Relaxed surfaces of Ti5Al11 (C2/m)

Miller indices refer to the conventional cell with roughly a = 9.7 Å, b = 5.6 Å, c = 9.7 Å, beta = 110.1°. A slab's termination, or an adsorbate's site, needn't be the most stable one. Unless it was free, the lattice is the bulk crystal's, which may come from another functional.

A (001) slab (22 Al and 10 Ti atoms), relaxed in r2SCAN with the first 16 atoms held:
32
Lattice="5.5998 0 0 2.7999 4.88 0 0 0 30.8663" pbc="T T F"
Ti 2.8 1.436 11.947
Ti 5.6 1.436 11.947
Al 4.2 3.876 11.947
Al 7 3.876 11.947
Al 1.421 0.571 14.21
Al 4.179 0.571 14.21
Al 5.6 3.009 14.238
Ti 2.8 3.002 14.323
Al 1.4 2.153 16.544
Al 4.2 2.153 16.544
Al 2.8 4.593 16.544
Ti 5.6 4.593 16.544
Al 2.8 1.298 18.849
Ti 5.6 1.305 18.764
Al 4.221 3.736 18.877
Al 6.979 3.736 18.877
Al 1.403 0.729 7.187
Al 4.197 0.729 7.187
Al 5.6 3.151 7.231
Ti 2.8 3.161 7.513
Ti 5.6 4.744 9.643
Al 2.8 4.774 9.635
Al 1.396 2.29 9.656
Al 4.204 2.29 9.656
Ti 2.8 2.904 21.074
Al 1.392 0.467 21.161
Al 4.208 0.467 21.161
Ti 5.6 2.908 21.157
Ti 5.6 4.527 23.339
Al 1.401 2.085 23.547
Al 4.199 2.085 23.547
Al 2.8 4.526 23.641
